Relaxed structures from a DFT study of MgCp2 adsorbed on bare Pt(111)

They can include metastable forms and reference structures, such as a clean host or a free molecule. Learned potentials proposed many of the starting structures, and made any amorphous part.

A slab (C10H10MgPt64), relaxed in r2SCAN+rVV10 with the first 32 atoms held:
85
Lattice="11.1024 0 0 -5.5512 9.615 0 0 0 28" pbc="T T F"
Pt 0 1.603 5
Pt 2.776 1.603 5
Pt 5.551 1.603 5
Pt 8.327 1.603 5
Pt -1.388 4.006 5
Pt 1.388 4.006 5
Pt 4.163 4.006 5
Pt 6.939 4.006 5
Pt -2.776 6.41 5
Pt 0 6.41 5
Pt 2.776 6.41 5
Pt 5.551 6.41 5
Pt -4.163 8.814 5
Pt -1.388 8.814 5
Pt 1.388 8.814 5
Pt 4.163 8.814 5
Pt 1.388 0.801 7.266
Pt 4.163 0.801 7.266
Pt 6.939 0.801 7.266
Pt 9.715 0.801 7.266
Pt 0 3.205 7.266
Pt 2.776 3.205 7.266
Pt 5.551 3.205 7.266
Pt 8.327 3.205 7.266
Pt -1.388 5.609 7.266
Pt 1.388 5.609 7.266
Pt 4.163 5.609 7.266
Pt 6.939 5.609 7.266
Pt -2.776 8.012 7.266
Pt 0 8.012 7.266
Pt 2.776 8.012 7.266
Pt 5.551 8.012 7.266
Pt 8.32 0 9.492
Pt -1.39 2.407 9.493
Pt 1.388 2.401 9.494
Pt 4.161 2.395 9.5
Pt 6.935 2.407 9.506
Pt -2.78 4.822 9.508
Pt -0.006 4.828 9.536
Pt 2.779 4.805 9.496
Pt 5.558 4.815 9.501
Pt 1.367 7.206 9.535
Pt 4.168 7.213 9.492
Pt -5.533 9.605 9.528
Pt -0.017 9.613 9.507
Pt -4.145 7.237 9.558
Pt -1.363 7.198 9.591
Pt -2.79 9.589 9.559
Pt -0.015 1.625 11.764
Pt 2.788 1.623 11.782
Pt 5.554 1.612 11.797
Pt 8.321 1.608 11.791
Pt -1.407 3.991 11.78
Pt 1.396 3.99 11.759
Pt 4.17 4.003 11.787
Pt 6.936 4.001 11.797
Pt -2.797 6.377 11.844
Pt 2.797 6.413 11.753
Pt 5.546 6.392 11.779
Pt 1.389 8.84 11.776
Pt 4.137 8.818 11.758
Pt -1.371 8.854 11.843
Pt 0.008 6.404 12.013
Pt -4.177 8.827 12.004
H 0.075 0.109 13.969
H 1.32 5.483 13.965
C 0.452 6.15 14.077
Mg -2.056 7.604 14.052
C -4.601 9.066 14.07
H 5.446 7.101 14.433
H 1.53 8.105 14.425
H 2.458 1.035 14.647
H -1.063 4.579 14.671
C 0.739 7.434 14.733
C 6.234 7.78 14.73
C 2.055 0.049 14.837
C -0.649 5.561 14.856
C -3.996 7.62 15.77
C -0.121 7.602 15.782
C -0.976 6.425 15.873
C -3.15 8.805 15.851
H 7.134 6.782 16.452
H -0.137 8.441 16.462
H -2.418 8.998 16.622
H -1.702 6.24 16.652

A slab (C10H10MgPt64), relaxed in r2SCAN+rVV10 with the first 32 atoms held:
85
Lattice="11.1024 0 0 -5.5512 9.615 0 0 0 28" pbc="T T F"
Pt 0 1.603 5
Pt 2.776 1.603 5
Pt 5.551 1.603 5
Pt 8.327 1.603 5
Pt -1.388 4.006 5
Pt 1.388 4.006 5
Pt 4.163 4.006 5
Pt 6.939 4.006 5
Pt -2.776 6.41 5
Pt 0 6.41 5
Pt 2.776 6.41 5
Pt 5.551 6.41 5
Pt -4.163 8.814 5
Pt -1.388 8.814 5
Pt 1.388 8.814 5
Pt 4.163 8.814 5
Pt 1.388 0.801 7.266
Pt 4.163 0.801 7.266
Pt 6.939 0.801 7.266
Pt 9.715 0.801 7.266
Pt 0 3.205 7.266
Pt 2.776 3.205 7.266
Pt 5.551 3.205 7.266
Pt 8.327 3.205 7.266
Pt -1.388 5.609 7.266
Pt 1.388 5.609 7.266
Pt 4.163 5.609 7.266
Pt 6.939 5.609 7.266
Pt -2.776 8.012 7.266
Pt 0 8.012 7.266
Pt 2.776 8.012 7.266
Pt 5.551 8.012 7.266
Pt 0.002 0.007 9.509
Pt 2.772 0.01 9.496
Pt 5.549 0.004 9.505
Pt -1.384 2.399 9.499
Pt 1.387 2.422 9.519
Pt 4.163 2.418 9.515
Pt 6.938 2.396 9.495
Pt -2.771 4.804 9.493
Pt 0.015 4.824 9.548
Pt 2.776 4.81 9.533
Pt 5.54 4.822 9.54
Pt -1.377 7.207 9.523
Pt 1.361 7.204 9.539
Pt 4.192 7.204 9.542
Pt 6.927 7.208 9.528
Pt 2.776 9.595 9.504
Pt 6.953 3.978 11.749
Pt -2.776 6.413 11.748
Pt 0.009 1.61 11.804
Pt 2.777 1.606 11.804
Pt 5.548 1.605 11.797
Pt 8.331 1.603 11.789
Pt -1.386 3.982 11.766
Pt 4.165 3.988 11.849
Pt 2.773 6.48 11.761
Pt -4.158 8.835 11.786
Pt -1.4 8.836 11.772
Pt 1.385 8.841 11.797
Pt 4.168 8.844 11.796
Pt 1.398 3.997 11.863
Pt -0.008 6.403 11.968
Pt 5.555 6.399 11.969
Mg 2.828 5.213 13.96
H -1.404 6.229 14.048
C 5.813 6.234 14.065
C -0.308 6.325 14.05
H 6.893 6.441 14.067
H 5.951 3.988 14.344
H -0.118 8.534 14.472
H 0.086 4.161 14.597
C 5.464 4.914 14.621
C 0.351 5.2 14.747
C 0.199 7.531 14.721
H 5.043 8.262 14.684
C 5.003 7.191 14.826
C 4.534 5.086 15.623
C 1.167 5.721 15.729
C 4.255 6.511 15.746
C 1.078 7.17 15.694
H 4.164 4.308 16.28
H 1.606 7.845 16.351
H 1.681 5.144 16.49
H 3.606 6.95 16.487

A slab (C10H10MgPt64), relaxed in r2SCAN+rVV10 with the first 32 atoms held:
85
Lattice="11.1024 0 0 -5.5512 9.615 0 0 0 28" pbc="T T F"
Pt 0 1.603 5
Pt 2.776 1.603 5
Pt 5.551 1.603 5
Pt 8.327 1.603 5
Pt -1.388 4.006 5
Pt 1.388 4.006 5
Pt 4.163 4.006 5
Pt 6.939 4.006 5
Pt -2.776 6.41 5
Pt 0 6.41 5
Pt 2.776 6.41 5
Pt 5.551 6.41 5
Pt -4.163 8.814 5
Pt -1.388 8.814 5
Pt 1.388 8.814 5
Pt 4.163 8.814 5
Pt 1.388 0.801 7.266
Pt 4.163 0.801 7.266
Pt 6.939 0.801 7.266
Pt 9.715 0.801 7.266
Pt 0 3.205 7.266
Pt 2.776 3.205 7.266
Pt 5.551 3.205 7.266
Pt 8.327 3.205 7.266
Pt -1.388 5.609 7.266
Pt 1.388 5.609 7.266
Pt 4.163 5.609 7.266
Pt 6.939 5.609 7.266
Pt -2.776 8.012 7.266
Pt 0 8.012 7.266
Pt 2.776 8.012 7.266
Pt 5.551 8.012 7.266
Pt 5.54 0.005 9.499
Pt 8.329 0.004 9.503
Pt 1.384 2.43 9.537
Pt 4.149 2.408 9.504
Pt 6.927 2.41 9.508
Pt 9.712 2.4 9.503
Pt -0.002 4.808 9.532
Pt 5.54 4.817 9.504
Pt 8.316 4.814 9.499
Pt -4.158 7.215 9.5
Pt 1.387 7.213 9.532
Pt 4.139 7.201 9.538
Pt -5.545 9.611 9.495
Pt -2.776 9.608 9.5
Pt 2.749 4.822 9.568
Pt -1.349 7.188 9.562
Pt -0.028 1.566 11.796
Pt 2.769 1.584 11.794
Pt 5.532 1.615 11.797
Pt 8.303 1.616 11.796
Pt -1.454 3.991 11.766
Pt 4.16 4.008 11.767
Pt 6.919 4.016 11.797
Pt -2.787 6.415 11.795
Pt 5.564 6.425 11.794
Pt -4.16 8.811 11.8
Pt -1.398 8.82 11.795
Pt 1.368 8.878 11.766
Pt 4.18 8.856 11.796
Pt 1.316 3.92 11.891
Pt 0.023 6.396 11.913
Pt 2.814 6.514 11.892
C 0.795 5.95 13.808
C 1.005 4.452 13.936
C 2.197 6.518 13.936
H 0.173 3.826 14.257
H 2.321 7.552 14.257
H -0.019 6.419 14.392
C 2.348 4.253 14.503
C 3.041 5.456 14.502
H 2.771 3.283 14.728
H 4.093 5.577 14.727
Mg 1.349 5.631 16.078
H -0.487 7.854 16.949
H -1.447 5.353 17.164
C 0.039 7.006 17.364
C -0.467 5.685 17.476
C 1.353 7.019 17.902
H 1.998 7.882 17.978
C 0.533 4.881 18.085
H 0.445 3.832 18.325
C 1.657 5.707 18.35
H 2.575 5.395 18.826

A slab (C10H10MgPt64), relaxed in rev-vdW-DF2 with the first 32 atoms held:
85
Lattice="11.1835 0 0 -5.5917 9.6852 0 0 0 28.2044" pbc="T T F"
Pt 0 1.615 5.037
Pt 2.796 1.615 5.037
Pt 5.591 1.615 5.037
Pt 8.388 1.615 5.037
Pt -1.398 4.035 5.037
Pt 1.398 4.035 5.037
Pt 4.193 4.035 5.037
Pt 6.99 4.035 5.037
Pt -2.796 6.457 5.037
Pt 0 6.457 5.037
Pt 2.796 6.457 5.037
Pt 5.592 6.457 5.037
Pt -4.193 8.878 5.037
Pt -1.398 8.878 5.037
Pt 1.398 8.878 5.037
Pt 4.193 8.878 5.037
Pt 1.398 0.807 7.319
Pt 4.193 0.807 7.319
Pt 6.99 0.807 7.319
Pt 9.786 0.807 7.319
Pt 0 3.228 7.319
Pt 2.796 3.228 7.319
Pt 5.592 3.228 7.319
Pt 8.388 3.228 7.319
Pt -1.398 5.65 7.319
Pt 1.398 5.65 7.319
Pt 4.193 5.65 7.319
Pt 6.99 5.65 7.319
Pt -2.796 8.07 7.319
Pt 0 8.07 7.319
Pt 2.796 8.07 7.319
Pt 5.592 8.07 7.319
Pt 8.38 0.001 9.561
Pt 1.398 2.419 9.563
Pt 4.191 2.413 9.57
Pt 6.985 2.424 9.575
Pt 9.783 2.424 9.562
Pt 2.798 4.84 9.565
Pt 5.598 4.85 9.57
Pt -2.801 4.856 9.576
Pt -0.006 4.863 9.604
Pt -4.177 7.291 9.625
Pt 1.377 7.258 9.603
Pt 4.199 7.266 9.561
Pt -5.575 9.676 9.597
Pt -2.812 9.661 9.626
Pt -0.016 9.683 9.575
Pt -1.374 7.251 9.655
Pt -0.016 1.637 11.846
Pt 1.406 4.02 11.842
Pt 2.816 6.459 11.836
Pt 4.165 8.882 11.84
Pt 2.806 1.636 11.864
Pt 5.593 1.625 11.881
Pt 8.38 1.62 11.875
Pt -1.418 4.021 11.861
Pt 4.199 4.034 11.871
Pt 6.984 4.03 11.881
Pt -2.82 6.424 11.921
Pt 5.584 6.439 11.863
Pt -1.383 8.92 11.919
Pt 1.398 8.903 11.859
Pt 0.007 6.451 12.096
Pt -4.211 8.892 12.089
H 0.081 0.138 14.065
H 1.308 5.505 14.066
Mg -2.083 7.667 14.137
C 0.445 6.19 14.18
C -4.641 9.144 14.172
H 5.446 7.189 14.537
H 1.553 8.139 14.535
H 2.49 1.027 14.749
H -1.101 4.63 14.766
C 0.744 7.474 14.837
C 6.252 7.858 14.834
C 2.07 0.039 14.937
C -0.675 5.616 14.95
C -4.055 7.682 15.876
C -0.127 7.657 15.882
C -1.001 6.49 15.967
C -3.186 8.854 15.954
H 7.145 6.836 16.561
H -0.137 8.505 16.565
H -1.737 6.31 16.749
H -2.448 9.04 16.732

A slab (C10H10MgPt64), relaxed in vdW-DF2 with the first 32 atoms held:
85
Lattice="11.6431 0 0 -5.8215 10.0832 0 0 0 29.3636" pbc="T T F"
Pt 0 1.681 5.243
Pt 2.911 1.681 5.243
Pt 5.821 1.681 5.243
Pt 8.732 1.681 5.243
Pt -1.456 4.201 5.243
Pt 1.456 4.201 5.243
Pt 4.366 4.201 5.243
Pt 7.277 4.201 5.243
Pt -2.911 6.722 5.243
Pt 0 6.722 5.243
Pt 2.911 6.722 5.243
Pt 5.821 6.722 5.243
Pt -4.366 9.243 5.243
Pt -1.456 9.243 5.243
Pt 1.456 9.243 5.243
Pt 4.366 9.243 5.243
Pt 1.456 0.84 7.62
Pt 4.366 0.84 7.62
Pt 7.277 0.84 7.62
Pt 10.188 0.84 7.62
Pt 0 3.361 7.62
Pt 2.911 3.361 7.62
Pt 5.821 3.361 7.62
Pt 8.732 3.361 7.62
Pt -1.456 5.882 7.62
Pt 1.456 5.882 7.62
Pt 4.366 5.882 7.62
Pt 7.277 5.882 7.62
Pt -2.911 8.402 7.62
Pt 0 8.402 7.62
Pt 2.911 8.402 7.62
Pt 5.821 8.402 7.62
Pt -1.455 2.522 9.948
Pt 1.459 2.507 9.947
Pt 2.914 5.036 9.949
Pt 4.378 7.562 9.944
Pt 2.9 10.082 9.939
Pt 4.359 2.501 9.96
Pt 7.267 2.523 9.965
Pt -2.917 5.06 9.963
Pt -0.009 5.07 10.007
Pt 5.833 5.053 9.962
Pt -4.337 7.596 10.04
Pt 1.422 7.553 10.004
Pt -2.928 10.038 10.041
Pt -5.787 10.064 9.995
Pt -0.029 10.073 9.964
Pt -1.425 7.538 10.106
Pt -0.021 1.696 12.333
Pt -1.485 4.175 12.35
Pt 1.465 4.161 12.312
Pt 2.946 6.724 12.306
Pt 1.457 9.277 12.347
Pt 4.329 9.258 12.305
Pt 2.92 1.69 12.37
Pt 5.822 1.687 12.384
Pt 8.721 1.682 12.368
Pt 4.372 4.187 12.359
Pt 7.267 4.177 12.385
Pt 5.816 6.692 12.364
Pt -1.438 9.302 12.446
Pt -2.965 6.653 12.451
Pt 0.026 6.709 12.679
Pt -4.39 9.241 12.696
Mg -2.016 7.832 14.609
H 1.531 5.981 14.681
H 0.626 0.431 14.789
C 0.558 6.436 14.859
C -4.775 9.508 14.853
H 4.965 8.279 14.981
H -0.685 4.588 15.274
C 5.96 8.453 15.362
H 1.209 8.551 15.36
C -0.474 5.617 15.521
C 0.533 7.733 15.564
C -3.566 9.403 15.722
H 3.026 0.08 15.768
C 6.568 7.775 16.386
C -1.098 6.377 16.489
C -0.463 7.701 16.521
C -3.782 8.382 16.635
H 6.161 6.938 16.934
H -1.883 6.041 17.151
H -0.697 8.493 17.22
H -3.134 8.122 17.459
